Relaxed structures: P63/mmc Hf3Al3C5(0001) on Fm-3m TiN(100)

9 cells of Hf3Al3C5(0001) on 10 of TiN(100), with [1-100] along [011]; the film is strained by +4.3% and +0.4% in the plane and −1.2% along its normal. The learned potential PET-MAD placed the film on the substrate, for up to three pairs of terminations. DFT then relaxed up to 6 Å on each side of the interface, with the rest of the substrate held and the rest of the film rigid, and the same atoms of each slab alone.

The interface (27 Al, 45 C, 27 Hf, 60 N and 60 Ti atoms), relaxed in r2SCAN+rVV10:
219
Lattice="-5.9858 0 0 -2.9929 -14.9645 0 0 0 38.4" pbc="T T F"
N -5.984 -11.972 6.947
N -2.991 -11.972 6.947
N -5.984 -8.979 6.947
N -2.991 -8.979 6.947
N -5.984 -5.986 6.947
N -2.991 -5.986 6.947
N -5.984 -2.993 6.947
N -2.991 -2.993 6.947
N -5.984 0 6.947
N -2.991 0 6.947
Ti -7.482 -13.471 7.13
Ti -4.489 -13.471 7.13
Ti -7.482 -10.478 7.13
Ti -4.489 -10.478 7.13
Ti -4.489 -7.485 7.13
Ti -1.496 -7.485 7.13
Ti -4.489 -4.492 7.13
Ti -1.496 -4.492 7.13
Ti -4.489 -1.499 7.13
Ti -1.496 -1.499 7.13
N -7.482 -13.47 9.111
N -4.49 -13.47 9.111
Ti -5.988 -11.974 9.131
Ti -2.995 -11.974 9.131
N -7.482 -10.477 9.111
N -4.49 -10.477 9.111
Ti -5.988 -8.981 9.131
Ti -2.995 -8.981 9.131
N -4.49 -7.484 9.111
N -1.497 -7.484 9.111
Ti -5.988 -5.988 9.131
Ti -2.995 -5.988 9.131
N -4.49 -4.491 9.111
N -1.497 -4.491 9.111
Ti -5.988 -2.995 9.131
Ti -2.995 -2.995 9.131
N -4.49 -1.498 9.111
N -1.497 -1.498 9.111
Ti -2.995 -0.002 9.131
Ti -0.002 -0.002 9.131
Ti -7.485 -13.468 11.211
Ti -4.492 -13.468 11.211
N -5.986 -11.973 11.24
N -2.993 -11.973 11.24
Ti -7.485 -10.475 11.211
Ti -4.492 -10.475 11.211
N -5.986 -8.98 11.24
N -2.993 -8.98 11.24
Ti -4.492 -7.482 11.211
Ti -1.499 -7.482 11.211
N -5.986 -5.987 11.24
N -2.993 -5.987 11.24
Ti -4.492 -4.49 11.211
Ti -1.499 -4.49 11.211
N -5.986 -2.994 11.24
N -2.993 -2.994 11.24
Ti -4.492 -1.497 11.211
Ti -1.499 -1.497 11.211
N -2.993 -0.001 11.24
N 0 -0.001 11.24
N -7.481 -13.466 13.319
N -4.491 -13.467 13.324
N -7.484 -10.476 13.331
N -4.49 -10.476 13.331
N -4.489 -7.486 13.32
N -1.499 -7.485 13.324
N -4.488 -4.491 13.305
N -1.499 -4.492 13.318
Ti -5.991 -2.994 13.35
N -4.488 -1.495 13.306
N -1.498 -1.496 13.318
Ti -5.979 -14.959 13.365
Ti -5.985 -11.965 13.375
Ti -2.998 -11.978 13.374
Ti -5.99 -8.975 13.374
Ti -2.993 -8.987 13.376
Ti -5.991 -5.987 13.356
Ti -2.987 -5.993 13.365
Ti -2.984 -2.993 13.359
Ti -0.006 -0.001 13.357
Ti -4.498 -13.454 15.448
N -5.988 -11.971 15.444
N -2.994 -11.972 15.433
N -5.988 -8.979 15.433
N -2.995 -8.979 15.443
Ti -1.506 -7.495 15.448
N -5.988 -5.985 15.414
N -2.995 -5.986 15.442
Ti -4.477 -4.483 15.42
Ti -1.511 -4.489 15.429
N -5.987 -2.993 15.41
N -2.994 -2.993 15.446
Ti -4.478 -1.504 15.42
Ti -1.51 -1.496 15.43
N -2.994 -0.001 15.443
N -0.002 0 15.415
Ti -7.478 -13.478 15.454
Ti -7.486 -10.487 15.467
Ti -4.493 -10.462 15.467
Ti -4.485 -7.474 15.453
Ti -2.98 -12.048 17.415
Ti -5.988 -11.936 17.444
Ti -2.994 -9.014 17.444
Ti -5.975 -8.903 17.415
Ti -5.976 -5.933 17.377
Ti -5.963 -2.996 17.377
Ti -5.974 -0.056 17.379
Ti -6.013 -14.956 17.457
Ti -3.018 -5.991 17.456
N -4.483 -4.496 17.541
Ti -3.045 -2.991 17.476
N -4.484 -1.492 17.543
N -7.476 -13.502 17.638
N -4.483 -7.445 17.643
N -4.497 -13.44 17.729
N -7.488 -10.532 17.732
N -4.495 -10.417 17.732
N -1.504 -7.51 17.731
N -1.504 -4.496 17.724
N -1.504 -1.489 17.724
Al -1.657 -4.61 19.65
Al -1.657 -1.38 19.65
Al -7.682 -14.505 19.709
Al -4.654 -13.102 19.655
Al -7.649 -11.127 19.663
Al -4.655 -9.829 19.663
Al -1.66 -7.854 19.657
Al -4.686 -6.455 19.706
Al -4.721 -2.996 19.77
C -5.723 -14.699 20.3
C -5.713 -11.418 20.332
C -2.72 -9.539 20.333
C -2.729 -6.258 20.301
C -2.732 -2.995 20.294
C -2.712 -12.863 20.363
C -5.704 -8.096 20.361
C -5.702 -4.709 20.432
C -5.702 -1.287 20.436
Hf -3.676 -14.66 21.931
Hf -6.678 -12.937 21.896
Hf -3.672 -11.344 21.914
Hf -6.665 -9.612 21.913
Hf -3.684 -8.019 21.897
Hf -6.668 -6.296 21.93
Hf -3.709 -4.676 21.881
Hf -0.692 -2.995 21.944
Hf -3.71 -1.316 21.882
C -7.688 -14.627 23.108
C -4.692 -12.972 23.102
C -7.683 -11.304 23.102
C -4.69 -9.652 23.102
C -1.699 -7.984 23.102
C -4.694 -6.329 23.108
C -1.702 -4.661 23.107
C -4.697 -2.996 23.113
C -1.703 -1.331 23.107
Hf -5.689 -14.634 24.47
Hf -2.686 -12.977 24.484
Hf -5.681 -11.307 24.479
Hf -2.688 -9.651 24.479
Hf -5.678 -7.981 24.484
Hf -2.696 -6.323 24.47
Hf -5.678 -4.657 24.489
Hf -2.703 -2.997 24.466
Hf -5.678 -1.336 24.49
C -3.679 -14.634 25.794
C -6.672 -12.971 25.794
C -3.679 -11.309 25.794
C -6.672 -9.646 25.794
C -3.679 -7.983 25.794
C -6.672 -6.321 25.794
C -3.679 -4.658 25.794
C -0.686 -2.995 25.794
C -3.679 -1.332 25.794
Hf -7.68 -14.634 27.067
Hf -4.688 -12.972 27.067
Hf -7.68 -11.309 27.067
Hf -4.688 -9.646 27.067
Hf -1.695 -7.983 27.067
Hf -4.688 -6.321 27.067
Hf -1.695 -4.658 27.067
Hf -4.688 -2.995 27.067
Hf -1.695 -1.333 27.067
C -5.662 -14.633 28.441
C -2.67 -12.971 28.441
C -5.662 -11.308 28.441
C -2.67 -9.645 28.441
C -5.662 -7.983 28.441
C -2.67 -6.32 28.441
C -5.662 -4.657 28.441
C -2.67 -2.994 28.441
C -5.662 -1.332 28.441
Al -3.662 -14.633 29.333
Al -6.654 -12.97 29.333
Al -3.662 -11.308 29.333
Al -6.654 -9.645 29.333
Al -3.662 -7.982 29.333
Al -6.654 -6.319 29.333
Al -3.662 -4.657 29.333
Al -0.669 -2.994 29.333
Al -3.662 -1.331 29.333
C -3.677 -14.634 31.294
C -6.67 -12.972 31.294
C -3.677 -11.309 31.294
C -6.67 -9.646 31.294
C -3.677 -7.983 31.294
C -6.67 -6.321 31.294
C -3.677 -4.658 31.294
C -0.685 -2.995 31.294
C -3.677 -1.333 31.294
Al -5.644 -14.634 31.482
Al -2.651 -12.972 31.482
Al -5.644 -11.309 31.482
Al -2.651 -9.646 31.482
Al -5.644 -7.983 31.482
Al -2.651 -6.321 31.482
Al -5.644 -4.658 31.482
Al -2.651 -2.995 31.482
Al -5.644 -1.333 31.482

The strained slab of P63/mmc Hf3Al3C5(0001) alone (27 Al, 45 C and 27 Hf atoms), relaxed in r2SCAN+rVV10:
99
Lattice="-5.9858 0 0 -2.9929 -14.9645 0 0 0 25.6" pbc="T T F"
Al -7.709 -14.637 6.908
Al -4.716 -12.974 6.909
Al -7.709 -11.312 6.909
Al -4.716 -9.649 6.909
Al -1.723 -7.986 6.909
Al -4.716 -6.324 6.908
Al -1.723 -4.661 6.909
Al -4.716 -2.998 6.909
Al -1.723 -1.336 6.909
C -5.728 -14.637 7.434
C -2.735 -12.975 7.435
C -5.728 -11.312 7.434
C -2.735 -9.649 7.434
C -5.728 -7.987 7.435
C -2.735 -6.324 7.434
C -5.728 -4.661 7.435
C -2.735 -2.999 7.434
C -5.729 -1.335 7.434
Hf -3.674 -14.638 9.112
Hf -6.668 -12.975 9.111
Hf -3.674 -11.312 9.111
Hf -6.667 -9.65 9.111
Hf -3.675 -7.987 9.111
Hf -6.667 -6.324 9.111
Hf -3.675 -4.661 9.111
Hf -0.681 -2.999 9.111
Hf -3.675 -1.336 9.111
C -7.68 -14.637 10.264
C -4.687 -12.974 10.264
C -7.68 -11.312 10.264
C -4.687 -9.649 10.264
C -1.695 -7.986 10.264
C -4.687 -6.323 10.264
C -1.695 -4.661 10.264
C -4.687 -2.998 10.264
C -1.695 -1.335 10.264
Hf -5.678 -14.638 11.641
Hf -2.685 -12.975 11.641
Hf -5.678 -11.312 11.641
Hf -2.685 -9.649 11.641
Hf -5.678 -7.987 11.641
Hf -2.685 -6.324 11.641
Hf -5.678 -4.661 11.641
Hf -2.685 -2.998 11.641
Hf -5.678 -1.336 11.641
C -3.676 -14.637 12.955
C -6.669 -12.974 12.955
C -3.676 -11.311 12.955
C -6.669 -9.648 12.955
C -3.676 -7.986 12.955
C -6.669 -6.323 12.955
C -3.676 -4.66 12.955
C -0.683 -2.998 12.955
C -3.676 -1.335 12.955
Hf -7.677 -14.637 14.229
Hf -4.684 -12.974 14.229
Hf -7.677 -11.311 14.229
Hf -4.684 -9.648 14.229
Hf -1.691 -7.986 14.229
Hf -4.684 -6.323 14.229
Hf -1.691 -4.66 14.229
Hf -4.684 -2.998 14.229
Hf -1.691 -1.335 14.229
C -5.659 -14.636 15.603
C -2.666 -12.973 15.603
C -5.659 -11.31 15.603
C -2.666 -9.648 15.603
C -5.659 -7.985 15.603
C -2.666 -6.322 15.603
C -5.659 -4.66 15.603
C -2.666 -2.997 15.603
C -5.659 -1.334 15.603
Al -3.658 -14.636 16.495
Al -6.651 -12.973 16.495
Al -3.658 -11.31 16.495
Al -6.651 -9.647 16.495
Al -3.658 -7.985 16.495
Al -6.651 -6.322 16.495
Al -3.658 -4.659 16.495
Al -0.665 -2.996 16.495
Al -3.658 -1.334 16.495
C -3.674 -14.637 18.456
C -6.667 -12.974 18.456
C -3.674 -11.311 18.456
C -6.667 -9.649 18.456
C -3.674 -7.986 18.456
C -6.667 -6.323 18.456
C -3.674 -4.66 18.456
C -0.681 -2.998 18.456
C -3.674 -1.335 18.456
Al -5.64 -14.637 18.644
Al -2.647 -12.974 18.644
Al -5.64 -11.311 18.644
Al -2.647 -9.649 18.644
Al -5.64 -7.986 18.644
Al -2.647 -6.323 18.644
Al -5.64 -4.66 18.644
Al -2.647 -2.998 18.644
Al -5.64 -1.335 18.644

The interface (27 Al, 45 C, 27 Hf, 60 N and 60 Ti atoms), relaxed in r2SCAN+rVV10:
219
Lattice="-5.9858 0 0 -2.9929 -14.9645 0 0 0 38.4" pbc="T T F"
N -5.984 -11.972 7.013
N -2.991 -11.972 7.013
N -5.984 -8.979 7.013
N -2.991 -8.979 7.013
N -5.984 -5.986 7.013
N -2.991 -5.986 7.013
N -5.984 -2.993 7.013
N -2.991 -2.993 7.013
N -5.984 0 7.013
N -2.991 0 7.013
Ti -7.482 -13.471 7.195
Ti -4.489 -13.471 7.195
Ti -7.482 -10.478 7.195
Ti -4.489 -10.478 7.195
Ti -4.489 -7.485 7.195
Ti -1.496 -7.485 7.195
Ti -4.489 -4.492 7.195
Ti -1.496 -4.492 7.195
Ti -4.489 -1.499 7.195
Ti -1.496 -1.499 7.195
N -7.482 -13.47 9.176
N -4.49 -13.47 9.176
Ti -5.988 -11.974 9.196
Ti -2.995 -11.974 9.196
N -7.482 -10.477 9.176
N -4.49 -10.477 9.176
Ti -5.988 -8.981 9.196
Ti -2.995 -8.981 9.196
N -4.49 -7.484 9.176
N -1.497 -7.484 9.176
Ti -5.988 -5.988 9.196
Ti -2.995 -5.988 9.196
N -4.49 -4.491 9.176
N -1.497 -4.491 9.176
Ti -5.988 -2.995 9.196
Ti -2.995 -2.995 9.196
N -4.49 -1.498 9.176
N -1.497 -1.498 9.176
Ti -2.995 -0.002 9.196
Ti -0.002 -0.002 9.196
Ti -7.485 -13.468 11.276
Ti -4.492 -13.468 11.276
N -5.986 -11.973 11.306
N -2.993 -11.973 11.306
Ti -7.485 -10.475 11.276
Ti -4.492 -10.475 11.276
N -5.986 -8.98 11.306
N -2.993 -8.98 11.306
Ti -4.492 -7.482 11.276
Ti -1.499 -7.482 11.276
N -5.986 -5.987 11.306
N -2.993 -5.987 11.306
Ti -4.492 -4.49 11.276
Ti -1.499 -4.49 11.276
N -5.986 -2.994 11.306
N -2.993 -2.994 11.306
Ti -4.492 -1.497 11.276
Ti -1.499 -1.497 11.276
N -2.993 -0.001 11.306
N 0 -0.001 11.306
Ti -2.992 -14.961 13.413
N -7.486 -13.473 13.388
N -4.488 -13.469 13.378
Ti -5.988 -11.986 13.428
Ti -2.993 -11.961 13.425
N -7.482 -10.476 13.379
N -4.492 -10.473 13.387
Ti -5.985 -8.988 13.415
Ti -2.996 -8.966 13.437
N -7.48 -7.482 13.377
N -4.495 -7.482 13.394
Ti -5.984 -5.991 13.413
Ti -2.998 -5.978 13.438
N -4.497 -4.491 13.394
N -1.493 -4.49 13.377
Ti -5.984 -2.994 13.413
Ti -2.998 -2.998 13.437
N -4.496 -1.5 13.394
N -1.494 -1.498 13.377
Ti -2.997 -0.014 13.438
N -2.993 -14.961 15.532
Ti -7.495 -13.457 15.511
Ti -4.488 -13.492 15.491
N -5.989 -11.983 15.526
N -2.997 -11.964 15.527
Ti -7.483 -10.457 15.494
Ti -4.501 -10.489 15.509
N -5.986 -8.987 15.534
N -3 -8.972 15.54
Ti -7.473 -7.474 15.493
Ti -4.507 -7.493 15.522
N -5.984 -5.99 15.531
Ti -4.51 -4.491 15.526
Ti -1.483 -4.492 15.493
N -5.984 -2.992 15.53
Ti -4.508 -1.488 15.523
Ti -1.486 -1.508 15.492
N -3 -0.01 15.541
N -3.001 -5.983 15.551
N -3.001 -2.998 15.554
N -7.455 -7.474 17.549
N -1.454 -4.49 17.533
N -1.463 -1.503 17.542
N -4.484 -13.497 17.561
N -7.514 -13.428 17.638
Ti -5.973 -12.13 17.602
Ti -2.984 -11.819 17.619
N -4.518 -10.525 17.633
N -7.484 -10.447 17.57
Ti -2.957 -8.842 17.595
N -4.526 -7.511 17.645
Ti -2.954 -5.914 17.587
N -4.53 -4.494 17.637
Ti -2.955 -3.04 17.59
N -4.527 -1.478 17.642
Ti -2.955 -0.131 17.59
Ti -3.024 -14.843 17.711
Ti -6.011 -9.121 17.701
Ti -6.032 -6.047 17.718
Ti -6.035 -2.959 17.717
Al -4.727 -7.743 19.714
Al -4.735 -4.517 19.691
Al -4.729 -1.296 19.705
Al -7.724 -12.985 19.778
Al -4.736 -11.034 19.814
C -8.808 -14.627 19.916
C -5.797 -12.703 19.942
C -2.805 -11.324 19.935
C -5.813 -9.382 19.92
C -5.825 -6.132 19.913
C -5.826 -2.905 19.912
C -2.815 -7.946 19.971
C -2.819 -4.541 19.968
C -2.816 -1.129 19.972
Al -4.774 -14.413 20.131
Al -7.762 -9.621 20.096
Al -1.792 -6.238 20.193
Al -1.794 -2.838 20.202
Al -8.739 -14.554 21.915
Al -5.838 -12.729 21.925
Al -2.835 -11.291 21.921
Al -5.755 -9.459 21.917
Al -5.734 -6.171 21.914
Al -5.731 -2.88 21.913
Al -2.881 -7.927 21.954
Al -2.896 -4.538 21.961
Al -2.886 -1.146 21.957
C -4.797 -14.456 22.583
C -7.789 -9.571 22.6
C -1.808 -6.217 22.562
C -1.809 -2.852 22.557
C -7.798 -12.88 22.712
C -4.803 -11.141 22.702
C -4.816 -7.835 22.735
C -4.821 -4.528 22.741
C -4.818 -1.221 22.737
Hf -6.856 -14.489 24.185
Hf -3.85 -12.844 24.167
Hf -6.844 -11.174 24.169
Hf -3.862 -9.531 24.183
Hf -6.831 -7.854 24.158
Hf -3.866 -6.199 24.193
Hf -6.828 -4.528 24.157
Hf -3.866 -2.86 24.193
Hf -0.843 -1.201 24.157
C -8.827 -14.506 25.383
C -5.834 -12.843 25.383
C -2.841 -11.181 25.383
C -5.834 -9.518 25.383
C -2.841 -7.855 25.383
C -5.834 -6.192 25.383
C -2.841 -4.53 25.383
C -5.834 -2.867 25.383
C -2.841 -1.204 25.383
Hf -4.836 -14.506 26.727
Hf -7.829 -12.844 26.727
Hf -4.836 -11.181 26.727
Hf -7.829 -9.518 26.727
Hf -4.836 -7.855 26.727
Hf -1.843 -6.193 26.727
Hf -4.836 -4.53 26.727
Hf -1.843 -2.867 26.727
Hf -4.836 -1.204 26.727
C -6.836 -14.507 28.083
C -3.844 -12.845 28.083
C -6.836 -11.182 28.083
C -3.844 -9.519 28.083
C -6.836 -7.857 28.083
C -3.844 -6.194 28.083
C -6.836 -4.531 28.083
C -3.844 -2.868 28.083
C -0.851 -1.206 28.083
Hf -8.816 -14.506 29.243
Hf -5.824 -12.843 29.243
Hf -2.831 -11.181 29.243
Hf -5.824 -9.518 29.243
Hf -2.831 -7.855 29.243
Hf -5.824 -6.192 29.243
Hf -2.831 -4.53 29.243
Hf -5.824 -2.867 29.243
Hf -2.831 -1.204 29.243
C -4.876 -14.505 30.981
C -7.869 -12.842 30.981
C -4.876 -11.179 30.981
C -7.869 -9.516 30.981
C -4.876 -7.854 30.981
C -1.883 -6.191 30.981
C -4.876 -4.528 30.981
C -1.883 -2.865 30.981
C -4.876 -1.203 30.981
Al -6.852 -14.503 31.403
Al -3.86 -12.84 31.403
Al -6.852 -11.177 31.403
Al -3.86 -9.515 31.403
Al -6.852 -7.852 31.403
Al -3.86 -6.189 31.403
Al -6.853 -4.526 31.403
Al -3.86 -2.864 31.403
Al -0.867 -1.201 31.403

The strained slab of P63/mmc Hf3Al3C5(0001) alone (27 Al, 45 C and 27 Hf atoms), relaxed in r2SCAN+rVV10:
99
Lattice="-5.9858 0 0 -2.9929 -14.9645 0 0 0 25.6" pbc="T T F"
Al -4.787 -14.509 6.944
Al -7.78 -12.847 6.944
Al -4.787 -11.184 6.944
Al -7.78 -9.521 6.944
Al -4.787 -7.859 6.944
Al -1.794 -6.196 6.945
Al -4.787 -4.533 6.945
Al -1.794 -2.87 6.944
Al -4.787 -1.208 6.945
C -8.814 -14.509 7.127
C -5.822 -12.846 7.127
C -2.828 -11.184 7.127
C -5.822 -9.521 7.127
C -2.828 -7.858 7.127
C -5.821 -6.196 7.127
C -2.828 -4.533 7.127
C -5.821 -2.871 7.127
C -2.829 -1.207 7.127
Al -8.795 -14.51 9.091
Al -5.802 -12.847 9.091
Al -2.809 -11.184 9.091
Al -5.802 -9.522 9.091
Al -2.809 -7.859 9.091
Al -5.802 -6.196 9.091
Al -2.809 -4.533 9.091
Al -5.802 -2.871 9.091
Al -2.809 -1.208 9.091
C -4.817 -14.509 9.976
C -7.81 -12.847 9.976
C -4.817 -11.184 9.976
C -7.809 -9.521 9.976
C -4.817 -7.858 9.976
C -1.824 -6.196 9.976
C -4.817 -4.533 9.976
C -1.824 -2.87 9.976
C -4.817 -1.208 9.976
Hf -6.836 -14.511 11.361
Hf -3.844 -12.849 11.361
Hf -6.837 -11.186 11.361
Hf -3.844 -9.523 11.361
Hf -6.836 -7.861 11.361
Hf -3.844 -6.198 11.361
Hf -6.836 -4.535 11.361
Hf -3.844 -2.872 11.361
Hf -0.851 -1.21 11.361
C -8.822 -14.511 12.632
C -5.83 -12.848 12.632
C -2.837 -11.185 12.632
C -5.829 -9.522 12.632
C -2.837 -7.86 12.632
C -5.83 -6.197 12.632
C -2.837 -4.534 12.632
C -5.83 -2.872 12.632
C -2.837 -1.209 12.632
Hf -4.831 -14.511 13.975
Hf -7.824 -12.848 13.975
Hf -4.831 -11.185 13.975
Hf -7.824 -9.523 13.975
Hf -4.831 -7.86 13.975
Hf -1.838 -6.197 13.975
Hf -4.831 -4.535 13.975
Hf -1.838 -2.872 13.975
Hf -4.831 -1.209 13.975
C -6.832 -14.512 15.332
C -3.839 -12.849 15.332
C -6.832 -11.187 15.332
C -3.839 -9.524 15.332
C -6.832 -7.861 15.332
C -3.839 -6.198 15.332
C -6.832 -4.536 15.332
C -3.839 -2.873 15.332
C -0.846 -1.21 15.332
Hf -8.812 -14.511 16.491
Hf -5.819 -12.848 16.491
Hf -2.826 -11.185 16.491
Hf -5.819 -9.523 16.491
Hf -2.826 -7.86 16.491
Hf -5.819 -6.197 16.491
Hf -2.826 -4.534 16.491
Hf -5.819 -2.872 16.491
Hf -2.826 -1.209 16.491
C -4.871 -14.509 18.23
C -7.864 -12.846 18.23
C -4.871 -11.184 18.23
C -7.864 -9.521 18.23
C -4.871 -7.858 18.23
C -1.878 -6.195 18.23
C -4.871 -4.533 18.23
C -1.878 -2.87 18.23
C -4.871 -1.207 18.23
Al -6.848 -14.507 18.651
Al -3.855 -12.845 18.651
Al -6.848 -11.182 18.651
Al -3.855 -9.519 18.651
Al -6.848 -7.856 18.651
Al -3.855 -6.194 18.651
Al -6.848 -4.531 18.651
Al -3.855 -2.868 18.651
Al -0.862 -1.205 18.651
